Relaxed structures from a DFT study of the aqueous cleavage of the Ga-O bond of Ga(OH)2(H2O)-OGa(OH)2(H2O) (a cluster model of Ga2O3) by oxalic acid; 3 further explicit waters

They can include metastable forms and fragments. Learned potentials proposed many of the starting structures.

The reactants' complex (2 C, 2 Ga, 16 H and 14 O atoms, singlet), relaxed in B3LYP-D4 in a continuum of water:
34
pbc="F F F"
O 2.461 -1.522 -2.654
Ga 1.816 -0.791 -1.115
O 2.646 0.678 -0.389
O 1.829 -2.282 0.132
O -0.043 -0.475 -1.096
Ga -1.364 -1.568 -0.312
O -3.057 -1.132 -0.828
O -0.553 -3.217 -0.441
O -1.376 -1.136 1.575
O -1.165 1.43 1.646
C 0.047 1.773 1.551
O 1.027 1.259 2.127
C 0.334 2.98 0.624
O 1.361 2.881 -0.185
O -0.364 3.98 0.661
O -2.97 1.657 -0.468
O -0.958 1.652 -2.281
O 1.113 -1.389 2.491
H 2.653 -0.848 -3.323
H 3.51 0.857 -0.792
H 1.696 -1.973 1.082
H 1.011 -2.847 -0.055
H -3.229 -1.345 -1.759
H -0.977 -3.904 0.095
H -1.378 -0.127 1.71
H -0.529 -1.426 2.018
H -0.366 0.362 -1.57
H 1.849 1.973 -0.19
H -2.378 1.681 0.317
H -3.138 0.696 -0.603
H -1.728 1.802 -1.67
H -0.364 2.405 -2.142
H 1.441 -1.691 3.352
H 1.144 -0.393 2.493

The products' complex (2 C, 2 Ga, 16 H and 14 O atoms, singlet), relaxed in B3LYP-D4 in a continuum of water:
34
pbc="F F F"
O 1.732 -0.806 0.557
Ga 0.414 -1.578 1.724
O 1.11 -1.922 3.372
O -0.884 -0.207 2.01
O -0.39 -2.868 0.696
Ga -0.878 0.414 -1.554
O -2.052 -0.723 -2.769
O 0.628 -0.694 -1.692
O -2.105 0.292 -0.157
O -0.824 1.823 -2.895
C -0.012 2.798 -2.627
O 0.235 3.738 -3.371
C 0.657 2.685 -1.217
O 1.562 3.453 -0.875
O 0.184 1.739 -0.502
O 2.525 1.699 1.239
O 0.32 1.938 2.884
O -2.046 -2.966 -1.447
H -2.916 -3.201 -1.092
H 1.824 -2.577 3.335
H 1.339 -0.758 -0.413
H 1.177 1.904 2.396
H 2.053 0.106 0.802
H 0.416 -1.584 -2.013
H -2.795 -0.371 -0.308
H -1.417 0.021 1.15
H -0.444 -3.722 1.151
H -1.7 -0.855 -3.665
H 2.327 2.37 0.548
H 3.435 1.868 1.528
H -2.104 -1.637 -2.331
H 0.552 1.859 3.822
H -1.45 -2.885 -0.653
H -0.472 0.647 2.368

An intermediate (2 C, 2 Ga, 16 H and 14 O atoms, singlet), relaxed in B3LYP-D4 in a continuum of water:
34
pbc="F F F"
O -1.467 0.723 -2.352
Ga 0.28 1.379 -2.273
O 0.339 2.91 -1.225
O 1.248 1.479 -3.819
O 0.964 0.106 -1.01
Ga 0.14 -0.24 0.739
O -1.768 0.177 0.202
O 0.407 1.753 1.139
O -0.254 -2.137 0.182
O -0.491 -0.501 2.594
C 0.432 -0.787 3.446
O 0.268 -0.945 4.652
C 1.857 -0.941 2.817
O 2.819 -1.237 3.518
O 1.892 -0.741 1.542
O -2.2 2.26 1.919
O -1.482 -2.012 -2.175
O 2.229 -3.174 0.107
H 2.515 -2.353 0.552
H 1.073 3.499 -1.458
H 0.45 2.294 0.286
H -1.496 -1.041 -2.367
H -2.083 1.232 -2.9
H -0.396 2.088 1.601
H 0.597 -2.643 0.072
H -0.712 -2.152 -0.713
H 1.281 -0.715 -1.419
H -2.118 0.928 0.74
H -2.639 3.087 1.667
H -2.551 2.037 2.796
H -1.831 0.444 -0.764
H -0.963 -2.408 -2.891
H 2.667 -3.158 -0.759
H 0.992 0.787 -4.447

An intermediate (2 C, 2 Ga, 16 H and 14 O atoms, singlet), relaxed in B3LYP-D4 in a continuum of water:
34
pbc="F F F"
O -1.998 -2.153 -1.606
Ga -2.132 -0.825 -0.366
O -3.638 -0.371 0.584
O -1.534 0.787 -1.254
O -0.898 -0.969 1.071
Ga -0.334 0.624 2.023
O -0.364 1.986 0.73
O 0.012 0.75 3.82
O -2.356 0.965 2.479
O 1.57 -1.751 0.484
C 2.125 -0.695 0.841
O 1.623 0.227 1.552
C 3.581 -0.447 0.397
O 3.807 0.65 -0.278
O 4.459 -1.246 0.681
O 0.697 -2.219 -2.196
O 1.779 1.991 -0.996
O 0.491 0.368 -2.849
H -2.432 -2.973 -1.323
H -4.332 0.042 0.048
H -1.113 1.384 -0.544
H -0.814 0.639 -1.948
H -0.806 2.795 1.028
H 0.952 0.596 3.997
H -2.985 0.528 1.83
H -2.601 0.64 3.361
H -0.075 -1.467 0.817
H 2.953 1.201 -0.513
H 1.117 -2.152 -1.316
H -0.265 -2.324 -1.998
H 1.062 2.054 -0.317
H 1.379 1.467 -1.727
H 0.423 0.503 -3.807
H 0.647 -0.608 -2.703

An intermediate (2 C, 2 Ga, 16 H and 14 O atoms, singlet), relaxed in B3LYP-D4 in a continuum of water:
34
pbc="F F F"
O 1.689 -0.932 1.739
Ga 0.686 -2.025 0.607
O 1.663 -3.211 -0.387
O -0.789 -2.875 1.259
O 0.121 -0.577 -0.641
Ga -0.688 1.412 0.098
O 0.815 1.449 1.422
O 0.31 2.349 -1.17
O -1.514 3.113 0.938
O -2.306 1.096 -0.998
C -3.197 0.357 -0.435
O -4.268 0.02 -0.931
C -2.808 -0.118 1.004
O -3.556 -0.849 1.646
O -1.666 0.321 1.411
O 3.792 0.074 0.274
O -1.464 -1.708 -2.344
O 2.083 0.431 -1.832
H 2.783 0.364 -1.134
H 2.497 -2.821 -0.688
H -0.231 2.581 -1.939
H -2.083 -1.08 -2.75
H 1.806 -1.286 2.634
H 1.635 1.306 -1.692
H 1.565 1.983 1.112
H -0.943 3.899 0.903
H -1.792 3.021 1.865
H 1.19 0.526 1.645
H 3.137 -0.361 0.871
H -0.536 -0.974 -1.315
H 0.958 -0.26 -1.2
H -2.029 -2.348 -1.881
H 4.482 -0.59 0.122
H -1.345 -2.284 1.787
